Relaxed crystal structures

Cu2ZrSn (Fm-3m), relaxed in r2SCAN:
{"group": "Fm-3m", "cell": {"a": 6.405}, "sites": [["Zr", "4a", 0, 0, 0], ["Sn", "4b", 0.5, 0.5, 0.5], ["Cu", "8c", 0.25, 0.25, 0.25]]}

ZrCuSn2 (P4/nmm), relaxed in r2SCAN:
{"group": "P4/nmm", "origin": 2, "cell": {"a": 4.158, "c": 9.293}, "sites": [["Zr", "2c", 0.25, 0.25, 0.2491], ["Cu", "2a", 0.75, 0.25, 0], ["Sn", "2b", 0.75, 0.25, 0.5], ["Sn", "2c", 0.25, 0.25, 0.8292]]}

Zr2Cu2In (P42/mnm), relaxed in r2SCAN:
{"group": "P4_2/mnm", "cell": {"a": 7.219, "c": 6.847}, "sites": [["Zr", "4f", 0.1515, 0.1515, 0], ["Zr", "4g", 0.3081, 0.6919, 0], ["Cu", "8j", 0.3773, 0.3773, 0.2025], ["In", "4d", 0, 0.5, 0.25]]}

Zr2Cu2Si3 (Cmcm), relaxed in r2SCAN:
{"group": "Cmcm", "cell": {"a": 3.852, "b": 16.921, "c": 6.528}, "sites": [["Zr", "4c", 0, 0.0501, 0.25], ["Zr", "4c", 0, 0.8475, 0.25], ["Cu", "8f", 0, 0.3107, 0.5608], ["Si", "4c", 0, 0.223, 0.25], ["Si", "8f", 0, 0.4375, 0.068]]}

Zr2Cu2Si3 (P4/nmm), relaxed in r2SCAN:
{"group": "P4/nmm", "origin": 2, "cell": {"a": 3.72, "c": 15.707}, "sites": [["Zr", "2c", 0.25, 0.25, 0.1358], ["Zr", "2c", 0.25, 0.25, 0.5639], ["Cu", "4f", 0.75, 0.25, 0.2884], ["Si", "2a", 0.75, 0.25, 0], ["Si", "2c", 0.25, 0.25, 0.8072], ["Si", "2c", 0.25, 0.25, 0.3871]]}
